Relaxed point defects in PbBe3O4 (P-62c)

Each is one defect in a periodic cell, named by the atoms that it adds and removes. Nearby atoms may have rearranged, and its site needn't be the most stable one. Unless it was free, the lattice is the bulk crystal's, which may come from another functional.

Be in place of one O atom (Be43O55Pb14, charge -4), loosely relaxed in r2SCAN:
112
Lattice="-2.2992 3.9824 9.0386 6.8977 -3.9824 9.0386 2.2992 11.9472 0" pbc="T T T"
Be 2.262 11.903 0.24
Be 1.423 -0.043 1.915
O 2.294 6.582 2.248
Pb 2.251 2.277 2.257
O -0.122 2.787 2.256
Pb 2.178 9.689 2.251
Be 2.309 6.675 3.84
Be 4.625 10.644 3.931
Be -0.023 2.68 4.064
O 3.85 1.353 4.472
O -0.748 4.05 4.507
Be 2.323 3.974 4.481
O 3.879 3.958 4.482
O 1.581 5.322 4.501
O 3.852 6.635 4.5
Be 0.012 7.94 4.544
Be 4.612 7.969 4.47
O 3.842 9.298 4.469
O 1.503 10.605 4.541
Be 2.307 11.943 4.487
O 1.521 13.27 4.532
O 1.536 -0.035 4.6
O 1.519 2.655 4.593
O 1.545 7.944 4.565
Be 4.664 5.296 5.134
Be 0.079 5.362 5.108
Be 2.317 9.285 5.146
Be 2.297 1.318 5.165
Pb 4.598 2.634 6.741
O 4.536 5.196 6.734
O 0.201 5.501 6.749
Pb 2.448 6.66 6.686
O 2.502 1.225 6.777
O 2.366 9.282 6.768
O 6.764 9.332 6.769
Pb -0.065 10.58 6.805
Pb 4.578 10.681 6.805
Pb -0.705 3.167 7.075
Be 4.604 5.271 8.337
Be 0.175 5.572 8.319
Be 2.277 1.311 8.36
Be 6.859 1.3 8.364
Be 2.314 9.27 8.385
Be 6.799 9.301 8.436
Be -0.057 13.156 8.447
O -0.818 6.644 8.945
O 3.853 6.619 8.929
Be 4.564 -0.02 9.027
O 6.088 0.002 8.997
O 1.53 2.612 9.043
O 6.083 2.619 9.047
Be 6.85 3.936 9.025
O 8.377 3.91 9.026
Be 2.267 3.955 9.04
O 3.802 3.958 9.045
O 1.548 5.314 9.029
O 6.088 5.258 9.012
O 8.356 6.562 9.024
O 1.539 7.922 8.972
O 6.118 7.942 9.036
Be 4.594 7.955 9.029
O -0.797 9.283 9.019
O 1.496 10.573 9.007
O 6.079 10.619 8.999
Be 2.266 11.891 9.035
O 3.791 11.92 8.973
O 6.068 -2.652 9.062
O 3.786 1.296 9.111
Be -0.011 7.979 9.061
O 3.815 9.268 9.08
O 1.478 13.204 9.134
Be 6.813 -1.29 9.608
Be 2.386 6.609 9.618
Be 6.791 6.57 9.62
Be 0.095 2.453 9.665
Be 4.575 2.624 9.68
Be -0.031 10.62 9.689
Be 4.583 10.592 9.704
Pb 2.418 1.223 11.286
Pb 6.965 1.266 11.282
O 4.569 2.6 11.298
O 0.041 2.731 11.278
Pb 4.589 5.232 11.291
O 6.743 6.522 11.303
O 2.588 6.602 11.25
Pb 7.309 9.048 11.33
Pb 2.039 9.132 11.288
O 4.614 10.773 11.281
Be 4.604 2.655 12.918
Be 2.387 6.605 12.901
Be 4.611 10.591 12.868
Be 6.837 6.582 12.968
O 3.789 1.314 13.501
O 6.149 2.638 13.498
Be 2.302 4.003 13.518
O 3.836 3.99 13.51
Be 4.608 7.961 13.53
O 3.847 9.28 13.486
O 3.84 11.955 13.537
Be 4.602 -0.015 13.628
O 1.53 2.678 13.55
O 6.135 5.273 13.614
O 3.865 6.621 13.56
O 6.139 7.919 13.574
O 6.149 10.579 13.553
Be 2.226 1.35 14.155
Be 4.597 5.273 14.224
Be 6.903 9.233 14.196
Pb 4.554 2.055 15.829
O 4.578 5.453 15.815
O 6.832 9.104 15.846
Pb 4.986 10.841 15.79

Be in place of one O atom (Be43O55Pb14, charge +3, atomic moments summing to 0.5 μB), loosely relaxed in r2SCAN:
112
Lattice="-2.2992 3.9824 9.0386 6.8977 -3.9824 9.0386 2.2992 11.9472 0" pbc="T T T"
O 2.183 6.734 2.243
Pb 2.399 9.206 2.269
O 1.8 13.148 3.602
Be 2.287 6.645 3.9
Be 4.652 10.625 3.907
Be 0.046 2.591 4.087
O 3.835 1.293 4.423
O -0.756 3.874 4.442
O 3.817 9.3 4.412
Be 2.392 11.912 4.374
O 1.541 2.633 4.485
Be 2.306 3.979 4.518
O 1.533 5.295 4.451
O 3.814 6.633 4.523
O 3.836 3.955 4.59
O 1.543 7.98 4.557
Be 4.571 7.971 4.554
O 1.552 10.667 4.63
O 1.585 -0.026 4.663
Be 0.047 5.267 5.121
Be 2.361 1.335 5.162
Be 4.596 5.314 5.173
Be 2.314 9.304 5.166
O 0.085 5.228 6.739
Pb 4.511 10.726 6.726
O 2.472 1.401 6.766
Pb 4.613 2.686 6.769
O 4.686 5.33 6.81
Pb 2.323 6.666 6.768
Pb 6.832 6.723 6.82
O 2.401 9.287 6.788
Pb 0.07 10.631 6.798
Pb 0.05 2.719 6.924
O 7.08 9.313 6.864
Be 6.601 9.333 8.333
Be 2.36 1.344 8.381
Be 6.938 1.288 8.379
Be 0.042 5.294 8.366
Be 4.614 5.318 8.433
Be 2.301 9.291 8.413
Be 0.027 13.283 8.357
O -0.711 3.936 8.907
O 8.449 6.672 8.884
O 6.094 7.954 8.939
O 3.804 11.973 8.871
O 1.55 2.649 9
O 6.172 2.626 9.033
Be 2.327 3.98 9.026
O 3.862 3.974 9.032
O -0.771 6.609 8.99
O 3.797 6.621 9.004
Be 4.527 7.95 9.026
Be 0.002 7.957 9.015
O 1.528 7.951 9.002
O 1.515 10.622 9.028
Be 2.278 11.957 9.012
O 6.138 -0.11 9.073
Be 4.59 -0.048 9.112
O 3.848 1.301 9.139
Be -2.212 3.935 9.144
Be 6.912 3.997 9.063
O 1.526 5.291 9.086
O -0.77 9.276 9.076
O 3.803 9.313 9.117
O 6.065 10.601 9.083
O 1.526 13.29 9.124
O 6.158 5.343 9.251
Be 6.936 -1.398 9.418
Be 7.015 6.706 9.645
Be -0.011 10.634 9.636
Be 4.484 10.737 9.617
Be 0.045 2.662 9.695
Be 4.636 2.651 9.666
Be 2.287 6.638 9.656
O 6.378 -2.785 9.893
Pb 6.944 1.494 11.249
Pb 2.354 1.394 11.308
O 4.723 2.731 11.29
O 0.069 2.802 11.311
Pb 0.173 5.275 11.305
Pb 4.549 5.303 11.283
O 2.25 6.628 11.299
O 7.411 7.114 11.28
Be 8.19 8.577 11.275
Pb 5.726 8.988 11.315
Pb 2.279 9.241 11.307
O 4.315 10.942 11.32
Be 4.638 2.644 12.885
Be 2.3 6.629 12.937
Be 7.003 6.714 12.955
Be 4.48 10.733 13.007
O 6.157 5.345 13.342
Be 4.596 -0.054 13.5
O 3.853 1.302 13.5
Be 6.914 4.004 13.501
O 3.809 9.306 13.526
O 1.56 2.633 13.618
O 6.16 2.639 13.559
Be 2.322 3.961 13.569
O 3.866 3.953 13.571
O 3.804 6.609 13.618
Be 4.534 7.94 13.597
O 6.099 7.952 13.634
O 6.068 10.597 13.568
O 3.798 11.961 13.77
Be 4.636 5.314 14.161
Be 2.333 1.338 14.251
Be 6.598 9.299 14.287
Pb 4.661 2.708 15.639
O 7.091 9.244 15.749
O 4.708 5.193 15.793
O 6.143 7.976 17.977

Be in place of one O atom (Be43O55Pb14, charge +1, atomic moments summing to 0.5 μB), loosely relaxed in r2SCAN:
112
Lattice="-2.2992 3.9824 9.0386 6.8977 -3.9824 9.0386 2.2992 11.9472 0" pbc="T T T"
Be 2.145 11.928 0.538
Pb 2.137 9.366 2.248
O -0.101 2.796 2.262
O 2.34 6.57 2.257
Be 1.49 -0.204 2.418
Be -0.061 2.689 3.897
Be 2.287 6.64 3.862
Be 4.694 10.497 3.944
O 1.493 -0.014 4.098
O 3.833 3.983 4.431
Be 2.254 11.944 4.4
O 3.812 1.344 4.465
Be 2.29 3.999 4.499
O 1.528 7.965 4.5
Be 4.6 7.957 4.509
O 3.836 9.289 4.543
O 1.526 13.288 4.543
O 1.483 2.669 4.573
O 1.518 5.324 4.551
O 3.817 6.638 4.579
O 1.506 10.62 4.565
Be 2.287 1.315 5.039
Be 4.619 5.283 5.126
Be 2.296 9.29 5.148
Be -0.013 5.314 5.168
O 2.119 1.137 6.675
Pb 0 2.582 6.718
Pb 4.635 2.648 6.738
O 4.608 5.186 6.743
Pb 2.454 6.68 6.673
O -0.066 5.271 6.802
Pb 6.96 6.649 6.8
O 2.31 9.233 6.778
O 6.933 9.167 6.795
Pb 0.012 10.607 6.794
Pb 4.612 10.562 6.848
Be 0.172 5.647 8.246
Be 2.256 1.285 8.337
Be 6.859 1.326 8.371
Be 4.588 5.285 8.367
Be 2.287 9.282 8.403
Be 6.914 9.256 8.415
Be -0.012 13.271 8.426
O 3.814 -1.334 8.943
O 1.473 2.669 8.94
O 6.08 2.672 8.936
O -0.81 6.689 8.922
O 3.83 6.654 8.885
Be 4.565 0.006 8.967
O 6.091 0.012 9.016
O 3.777 1.33 8.956
Be 2.251 4.004 9.039
Be 6.872 3.986 9.015
O 1.491 5.35 9.026
O 6.106 5.316 9.014
O 8.42 6.648 9.025
Be -0.018 8.039 9.039
Be 4.594 7.978 9.028
O -0.811 9.333 9.014
O 1.493 10.614 8.968
Be 2.277 11.911 9.025
O 6.137 -2.672 9.116
O 3.787 3.999 9.084
O 8.407 4.001 9.088
O 1.521 7.973 9.059
O 6.124 7.975 9.099
O 3.817 9.303 9.065
O 3.809 11.942 9.06
O 1.533 13.276 9.066
Be 4.574 2.649 9.626
Be 2.381 6.658 9.619
Be 6.794 -1.297 9.659
Be 6.839 6.621 9.67
Be -0.019 10.635 9.679
Be 4.605 10.614 9.676
Be 0.214 2.305 9.782
Pb 0.005 6.118 11.206
Pb 2.531 1.195 11.338
Pb 6.925 1.318 11.283
O 0.158 2.562 11.313
O 4.64 2.55 11.266
Pb 4.591 5.255 11.283
O 6.869 6.573 11.305
O 2.582 6.662 11.257
Pb 2.196 9.229 11.292
Pb 6.871 9.285 11.325
O 4.772 10.667 11.296
Be 4.61 2.65 12.907
Be 2.357 6.631 12.903
Be 6.86 6.622 12.946
Be 4.604 10.611 12.933
O 3.811 1.323 13.532
Be 2.28 3.995 13.526
O 3.819 3.986 13.471
O 6.126 7.971 13.533
O 3.825 9.296 13.505
O 3.832 11.95 13.513
Be 4.589 -0.004 13.603
O 6.115 0.006 13.604
O 6.108 2.658 13.6
Be 6.889 3.982 13.578
O 6.122 5.311 13.589
O 3.821 6.643 13.643
Be 4.59 7.969 13.552
O 6.12 10.616 13.645
O 1.522 2.66 13.677
Be 2.29 1.301 14.215
Be 4.592 5.29 14.187
Be 6.885 9.272 14.218
Pb 4.543 2.643 15.794
O 4.546 5.235 15.798
O 6.906 9.218 15.844

Be in place of one O atom (Be43O55Pb14, charge -1, atomic moments summing to 0.4 μB), loosely relaxed in r2SCAN:
112
Lattice="-2.2992 3.9824 9.0386 6.8977 -3.9824 9.0386 2.2992 11.9472 0" pbc="T T T"
Be 2.341 11.931 0.116
Pb 1.906 1.262 2.267
O 2.18 6.609 2.271
Pb 2.305 9.324 2.309
Be 2.317 6.623 3.875
Be 4.625 10.598 3.905
Be -0.026 2.59 4.136
O 1.563 -0.015 4.544
O 1.533 2.636 4.499
O -0.755 3.949 4.481
Be 2.32 3.962 4.48
O 3.851 3.961 4.476
O 1.559 5.288 4.533
O 3.845 6.631 4.493
Be 0.036 7.945 4.523
O 1.564 7.96 4.549
Be 4.604 7.959 4.549
O 1.562 10.599 4.477
Be 2.312 11.943 4.506
O 3.88 1.336 4.604
O 3.851 9.292 4.57
O 1.579 13.268 4.787
Be 0.035 5.268 5.131
Be 4.586 5.307 5.133
Be 2.332 1.323 5.155
Be 2.317 9.293 5.178
Pb 4.61 2.653 6.733
O -0.004 5.268 6.738
O 4.787 -2.621 6.824
O 2.282 1.377 6.779
O 4.502 5.267 6.756
Pb 2.33 6.584 6.783
Pb 6.942 6.621 6.777
O 2.317 9.396 6.796
Pb -0.008 10.643 6.802
Pb 4.552 10.65 6.791
Pb 0.013 2.623 6.904
Be 2.317 1.35 8.401
Be 6.911 1.358 8.356
Be 0.042 5.308 8.356
Be 4.6 5.295 8.379
Be 2.304 9.325 8.42
Be 6.898 9.321 8.435
Be -0.013 13.279 8.431
O 6.132 0.009 8.902
O 1.581 5.335 8.906
O 6.154 5.306 8.947
O -0.73 6.664 8.917
O 3.815 -1.317 9.012
Be 4.593 -0.001 9.011
O 3.838 1.332 9.027
O 6.154 2.647 9.046
O -0.733 3.987 9.024
Be 2.32 4 9.04
Be 6.915 3.976 9.033
O 3.854 6.641 8.998
O 6.171 7.949 8.98
Be 0.045 7.99 9
O 1.568 7.979 9.032
O -0.751 9.299 9.002
O 3.852 9.329 9.031
O -0.75 11.951 9.049
Be 2.296 11.952 9.041
O 3.828 11.966 8.958
O 1.546 13.292 8.996
O 1.544 2.667 9.061
O 3.853 3.987 9.068
O 8.448 6.65 9.074
Be 4.615 7.975 9.055
O 1.537 10.629 9.093
O 6.161 -2.613 9.239
Be 6.976 -1.216 9.331
Be 6.925 6.583 9.645
Be 0.024 2.646 9.71
Be 4.624 2.657 9.673
Be 2.297 6.62 9.656
Be 0.012 10.623 9.707
Be 4.593 10.706 9.657
Be 6.16 -2.496 10.877
Pb 6.964 1.313 11.272
Pb 2.324 1.369 11.304
O -0.021 2.549 11.316
O 4.648 2.593 11.28
Pb 4.583 5.431 11.269
O 6.89 6.444 11.295
O 2.413 6.646 11.27
Pb 6.106 8.852 11.345
Pb 2.538 9.155 11.297
O 4.508 10.895 11.309
Be 4.64 2.645 12.851
Be 2.296 6.6 12.886
Be 6.937 6.562 12.956
Be 4.581 10.701 12.964
Be 4.607 -0.037 13.512
O 3.863 1.318 13.545
O 6.164 2.627 13.527
O 3.848 6.628 13.541
Be 4.612 7.964 13.521
O 1.557 2.649 13.59
Be 2.318 3.981 13.572
O 3.866 3.959 13.567
O 6.167 5.285 13.617
O 3.845 9.317 13.608
O 6.113 10.604 13.584
O 6.173 7.911 13.653
O 3.838 11.966 13.67
Be 2.327 1.333 14.231
Be 4.628 5.328 14.182
Be 6.903 9.294 14.241
Pb 4.631 2.642 15.602
O 4.619 5.389 15.792
O 6.797 9.331 15.864

Be in place of one O atom (Be43O55Pb14, charge -3, atomic moments summing to 0.4 μB), loosely relaxed in r2SCAN:
112
Lattice="-2.2992 3.9824 9.0386 6.8977 -3.9824 9.0386 2.2992 11.9472 0" pbc="T T T"
O 1.529 7.971 0.039
Be 0.047 0 0.15
Pb 1.804 1.876 2.251
O 2.466 6.73 2.264
Pb 2.367 9.273 2.308
Be 2.328 6.623 3.849
Be 4.621 10.63 3.888
Be -0.035 2.555 4.338
Be 2.312 3.96 4.416
O 3.854 3.96 4.462
O 1.568 5.301 4.518
Be 0.026 7.924 4.491
O 1.554 7.942 4.514
O 1.567 10.586 4.5
Be 2.327 11.924 4.53
O 1.566 -0.045 4.63
O 3.868 1.334 4.554
O -0.756 3.921 4.561
O 3.846 6.628 4.572
Be 4.603 7.956 4.56
O 3.845 9.281 4.559
O 1.515 2.628 4.657
O 1.562 13.226 4.837
Be 0.054 5.275 5.122
Be 4.604 5.291 5.136
Be 2.351 1.292 5.177
Be 2.312 9.269 5.166
O 0.086 5.207 6.734
O 2.398 1.311 6.817
Pb 4.629 2.675 6.762
O 4.562 5.225 6.752
Pb 2.328 6.583 6.76
Pb 6.925 6.613 6.766
O 2.3 9.285 6.78
O 7.057 9.318 6.8
Pb -0.001 10.61 6.807
Pb 4.575 10.648 6.768
Pb 0.025 2.67 7.007
Be 6.914 1.389 8.349
Be 2.342 1.332 8.425
Be 0.051 5.302 8.352
Be 4.605 5.299 8.369
Be 2.307 9.3 8.398
Be 6.885 9.323 8.415
Be -0.038 13.284 8.447
O 6.115 0.005 8.764
O -0.752 6.669 8.781
O 3.849 6.648 8.945
O 1.536 2.674 9.042
O 6.106 2.669 8.954
O -0.734 3.977 8.99
Be 2.313 4.011 9.043
O 3.838 3.991 8.998
Be 6.894 3.971 9.042
O 1.566 5.339 8.957
O 6.151 5.317 8.975
O 6.166 7.957 8.979
O -0.76 9.319 9.012
O 3.837 9.323 9.033
O 1.531 10.629 8.998
O 6.096 10.632 8.998
Be 2.285 11.954 9.027
O 3.815 11.973 8.973
O 1.526 13.292 9.023
Be 4.591 -0.003 9.057
O 3.831 1.328 9.12
O 8.447 6.667 9.078
Be 0.023 7.993 9.074
O 1.558 7.978 9.063
Be 4.608 7.979 9.062
O 6.146 -2.607 9.194
Be 6.942 -1.235 9.174
Be 4.624 2.678 9.7
Be 2.318 6.619 9.667
Be 6.937 6.595 9.666
Be 0.012 10.632 9.719
Be 4.564 10.691 9.666
Be 0.018 2.69 9.767
Be 6.129 -2.363 10.859
Pb 7.017 0.673 11.257
Pb 2.321 1.375 11.306
O 0.018 2.491 11.33
O 4.501 2.839 11.279
Pb 4.604 5.399 11.271
O 6.913 6.475 11.299
O 2.506 6.637 11.267
Pb 6.132 8.863 11.349
Pb 2.335 9.16 11.282
O 4.47 10.877 11.305
Be 4.651 2.655 12.811
Be 2.316 6.595 12.875
Be 6.956 6.56 12.942
Be 4.562 10.681 12.941
Be 4.602 -0.047 13.471
O 3.86 1.314 13.497
Be 4.615 7.962 13.493
O 6.133 2.625 13.59
O 1.557 2.656 13.603
Be 2.314 3.991 13.567
O 3.861 3.967 13.631
O 6.166 5.272 13.564
O 3.851 6.631 13.56
O 3.849 9.311 13.598
O 6.109 10.595 13.579
O 6.174 7.903 13.661
O 3.837 11.965 13.65
Be 2.322 1.329 14.214
Be 4.642 5.345 14.179
Be 6.888 9.276 14.263
Pb 4.638 2.657 15.545
O 4.712 5.41 15.778
O 6.747 9.334 15.883

Pb in place of one O atom (Be42O55Pb15, charge +2), loosely relaxed in r2SCAN:
112
Lattice="-2.2992 3.9824 9.0386 6.8977 -3.9824 9.0386 2.2992 11.9472 0" pbc="T T T"
Be 2.293 11.89 0.008
O 2.488 6.73 2.242
Pb 0.451 4.299 2.255
Pb 2.354 9.298 2.292
Be 2.361 6.608 3.886
Be 4.61 10.603 3.902
O 3.8 1.289 4.445
Be 0.014 2.574 4.4
O 1.543 5.259 4.413
O 3.815 9.254 4.422
O 1.531 -0.043 4.542
O 3.842 3.944 4.539
Be 4.596 7.932 4.482
O 1.518 10.574 4.489
Be 2.303 11.89 4.519
O 1.526 13.218 4.51
Be 2.323 3.947 4.594
O 3.835 6.605 4.566
O 1.529 7.901 4.563
O 1.533 2.625 4.709
Be -0.003 7.986 4.682
Be 0.036 5.263 5.12
Be 2.309 9.255 5.138
Be 2.304 1.252 5.206
Be 4.606 5.278 5.163
O 0.098 5.14 6.727
Pb 2.357 6.633 6.748
O 2.342 9.226 6.746
O 2.397 1.189 6.816
Pb 4.565 2.625 6.787
O 4.587 5.29 6.773
Pb 6.885 6.621 6.77
O 6.89 9.212 6.76
Pb 0.042 10.64 6.769
Pb 4.614 10.58 6.788
Pb 0 2.631 7.022
Be 0.017 5.264 8.338
Be 2.325 1.251 8.424
Be 6.893 1.315 8.429
Be 4.583 5.29 8.379
Be 2.309 9.256 8.365
Be 6.88 9.255 8.384
Be -0.023 13.238 8.427
O -0.769 6.611 8.826
Be 6.881 4.006 8.863
Be 0.019 7.936 8.939
O 6.126 -2.708 9.049
O 1.517 2.615 8.991
O 6.081 2.667 8.962
O -0.767 3.928 8.999
Be 2.283 3.959 9.024
O 3.806 3.955 8.976
O 6.122 5.323 8.964
O 3.817 6.607 9.046
O 1.538 7.93 9.005
Be 4.586 7.939 9.028
O 3.815 9.26 9.033
O 1.534 10.587 8.953
O 6.119 10.589 8.984
Be 4.58 -0.037 9.063
O 6.13 -0.047 9.092
O 3.824 1.29 9.093
O 1.493 5.274 9.106
O 8.414 6.593 9.086
O 6.121 7.962 9.055
O -0.767 9.249 9.094
Be 2.299 11.908 9.064
O 3.831 11.914 9.105
O 1.518 13.241 9.127
Be 6.913 -1.401 9.15
Be 4.51 2.643 9.646
Be 0.057 10.594 9.637
Be 0.011 2.634 9.723
Be 2.282 6.621 9.657
Be 6.869 6.62 9.665
Be 4.602 10.562 9.66
Pb 2.275 1.285 11.298
O 0.081 2.722 11.308
O 4.43 2.708 11.292
Pb 6.817 3.063 11.283
Pb 0.139 5.255 11.327
Pb 4.547 5.424 11.285
O 2.276 6.638 11.299
O 6.745 6.736 11.307
Pb 2.348 9.249 11.29
Pb 6.789 9.172 11.304
O 4.658 10.454 11.294
Be 4.498 2.631 12.887
Be 2.295 6.621 12.939
Be 6.867 6.618 12.943
Be 4.606 10.565 12.93
Be 4.584 -0.041 13.528
O 6.134 -0.049 13.487
O 3.822 1.295 13.537
O 3.831 11.915 13.485
O 1.524 2.615 13.588
Be 2.274 3.948 13.562
O 3.813 3.947 13.618
O 3.826 6.607 13.561
Be 4.59 7.942 13.58
O 6.127 7.962 13.573
O 3.825 9.265 13.57
O 6.121 10.591 13.599
O 6.087 2.653 13.666
O 6.127 5.318 13.656
Be 2.265 1.269 14.179
Be 4.589 5.312 14.232
Be 6.889 9.274 14.222
Pb 4.532 2.658 15.567
O 6.918 9.266 15.846
O 4.569 5.251 15.855
O 6.116 7.904 18.012

Pb in place of one O atom (Be42O55Pb15, charge -2), loosely relaxed in r2SCAN:
112
Lattice="-2.2992 3.9824 9.0386 6.8977 -3.9824 9.0386 2.2992 11.9472 0" pbc="T T T"
Pb 2.306 2.003 2.274
Pb 0.485 4.813 2.253
O 2.338 6.648 2.26
Pb 2.329 9.565 2.282
Be 2.305 6.688 3.865
Be 4.628 10.658 3.891
Be 0.018 2.654 4.434
O 3.871 1.36 4.541
Be 2.335 3.998 4.487
O 3.875 3.985 4.499
O 1.555 5.326 4.533
O 3.835 6.649 4.527
Be 0.016 7.944 4.508
O 1.54 7.959 4.537
Be 4.586 7.985 4.521
O 1.57 -0.022 4.643
O -0.764 3.964 4.645
O 3.832 9.314 4.576
O 1.52 10.595 4.559
Be 2.342 11.899 4.598
O 1.554 2.666 4.7
O 1.58 13.255 4.763
Be 4.613 5.326 5.14
Be 2.357 1.303 5.207
Be 0.036 5.305 5.169
Be 2.296 9.273 5.178
O 4.58 5.273 6.746
Pb 6.93 6.614 6.739
O 6.879 9.342 6.735
O 2.424 1.328 6.83
Pb 4.608 2.667 6.804
O 0.121 5.273 6.776
Pb 2.299 6.605 6.762
O 2.249 9.286 6.79
Pb 0.006 10.588 6.81
Pb 4.625 10.625 6.762
Pb 0.036 2.662 7.069
Be 2.355 1.319 8.429
Be 6.899 1.339 8.376
Be 0.053 5.308 8.381
Be 4.604 5.296 8.354
Be 2.311 9.31 8.398
Be 6.884 9.308 8.355
Be -0.038 13.249 8.41
O 6.182 -2.672 8.811
O 6.131 -0.019 8.913
O 6.114 2.645 8.941
O 3.847 6.638 8.942
O -0.749 6.652 8.87
O 6.146 7.934 8.946
O 1.545 2.673 9.042
O -0.73 3.959 8.972
O 3.845 3.974 8.995
Be 6.893 3.954 9.019
O 8.422 3.977 9.038
O 1.57 5.34 9.023
O 6.131 5.288 8.969
O 8.412 6.618 9.006
O 1.57 7.968 9.044
Be 4.589 7.971 8.955
O -0.75 9.316 8.996
O 3.848 9.324 8.976
O 1.527 10.634 9.029
O 6.107 10.609 9.01
Be 2.287 11.961 9.045
O 3.815 11.98 8.99
O 1.526 13.297 9.02
Be 0.029 15.886 9.003
Be 6.913 -1.324 9.123
Be 4.597 -0.03 9.078
O 3.842 1.306 9.128
Be 2.321 4.007 9.055
Be 0.03 7.986 9.069
Be 6.899 6.568 9.628
Be 4.558 10.695 9.645
Be 4.646 2.636 9.695
Be 2.377 6.635 9.654
Be -0.005 10.678 9.697
Be 0.03 2.698 9.767
Pb 6.277 -2.771 11.308
Pb 2.306 1.358 11.302
O 0.026 2.521 11.327
O 4.577 2.783 11.274
Pb 4.625 5.263 11.262
O 6.822 6.436 11.284
O 2.492 6.64 11.294
Pb 5.765 8.74 11.289
Pb 2.08 9.17 11.297
O 4.5 10.858 11.29
Be 4.659 2.633 12.816
Be 2.381 6.632 12.938
Be 6.904 6.572 12.947
Be 4.558 10.701 12.927
Be 4.602 -0.026 13.526
O 3.847 1.323 13.5
Be 2.308 4.007 13.532
O 6.127 2.644 13.614
O 1.553 2.68 13.553
O 3.852 3.977 13.572
O 6.142 5.284 13.578
O 3.854 6.645 13.631
O 6.152 7.925 13.621
Be 4.597 7.973 13.616
O 3.859 9.328 13.607
O 6.108 10.617 13.583
O 3.819 11.985 13.58
Be 2.284 1.346 14.172
Be 4.624 5.325 14.193
Be 6.877 9.292 14.23
Pb 4.608 2.696 15.532
O 4.66 5.271 15.796
O 6.806 9.297 15.842

Pb in place of one O atom (Be42O55Pb15, charge -4), loosely relaxed in r2SCAN:
112
Lattice="-2.2992 3.9824 9.0386 6.8977 -3.9824 9.0386 2.2992 11.9472 0" pbc="T T T"
Pb 0.881 0.053 1.828
Pb 2.359 2.496 2.289
O -0.146 2.699 2.26
O 2.49 6.586 2.256
Pb 1.675 8.946 2.268
Be 2.398 6.597 3.9
Be 4.64 10.534 3.912
Be -0.037 2.682 3.972
O 3.857 1.352 4.445
Be 2.328 3.981 4.535
O 3.884 3.952 4.514
O 1.591 5.324 4.538
Be 4.628 7.954 4.528
Be 2.311 11.928 4.46
O 1.523 13.266 4.517
O 1.56 -0.081 4.621
O 1.525 2.654 4.573
O -0.75 4.01 4.62
O 3.888 6.612 4.566
O 1.58 7.915 4.57
O 3.872 9.268 4.617
O 1.508 10.6 4.567
Be 2.305 1.306 5.141
Be 0.078 5.342 5.137
Be 4.662 5.271 5.17
Be 2.328 9.291 5.159
Pb 4.619 2.62 6.732
Pb 2.419 6.67 6.737
Pb 4.573 10.686 6.731
O 2.484 1.227 6.764
O 4.594 5.173 6.763
O 0.188 5.489 6.786
O 2.316 9.243 6.78
O 6.761 9.344 6.771
Pb -0.04 10.564 6.763
Pb -0.533 3.069 7.01
Be 0.184 5.6 8.348
Be 2.293 1.318 8.353
Be 6.875 1.3 8.37
Be 4.607 5.273 8.362
Be 2.306 9.262 8.381
Be 6.786 9.339 8.4
Be -0.037 13.198 8.414
O 3.852 6.632 8.898
O 8.322 6.587 8.929
O 6.038 -2.622 9.02
Be 4.572 0.005 9.018
O 6.087 0.01 8.956
O 1.523 2.623 9.04
O 6.069 2.639 9.012
O 6.104 5.303 9.034
O -0.821 6.672 8.956
O 1.54 7.927 8.997
Be 4.588 7.962 9.004
O 6.106 7.981 9
O -0.777 9.312 9.021
O 1.528 10.577 8.969
O 6.082 10.64 9.043
Be 2.275 11.899 8.989
O 3.799 11.944 9.025
O 1.501 13.218 9.018
O 3.791 1.316 9.067
Be 2.264 3.969 9.075
O 3.8 3.967 9.05
Be 6.864 3.959 9.117
O 1.549 5.328 9.063
Be -0.008 8.006 9.05
O 3.809 9.274 9.067
Be 4.531 2.628 9.649
Be 6.824 6.669 9.627
Be 0.057 10.574 9.644
Be 6.789 -1.233 9.661
Be 2.426 6.613 9.658
Be 4.568 10.608 9.675
Be 0.177 2.262 9.774
Pb 2.397 1.216 11.319
Pb 6.911 1.872 11.285
O 0.184 2.367 11.333
O 4.504 2.586 11.314
Pb 4.883 5.103 11.302
O 2.625 6.698 11.267
O 6.773 6.752 11.291
Pb 2.282 9.182 11.295
Pb 6.991 9.264 11.321
O 4.576 10.647 11.29
Be 2.435 6.601 12.895
Be 4.603 10.594 12.899
Be 4.563 2.646 12.969
Be 6.889 6.668 12.952
Be 2.306 4.002 13.512
Be 6.915 3.963 13.489
O 3.858 9.277 13.525
O 6.154 10.601 13.542
O 3.859 11.948 13.526
Be 4.614 -0.004 13.631
O 3.808 1.316 13.568
O 6.122 2.637 13.574
O 1.551 2.665 13.577
O 3.843 3.984 13.557
O 6.157 5.31 13.595
O 3.87 6.629 13.625
Be 4.618 7.953 13.564
O 6.143 7.954 13.58
Be 2.253 1.345 14.189
Be 4.612 5.28 14.229
Be 6.929 9.247 14.195
O 4.631 5.422 15.82
O 6.839 9.168 15.815
Pb 4.865 10.74 15.793
Pb 4.599 2.21 15.851
Be 6.727 11.939 17.655
O 6.121 7.899 18.038
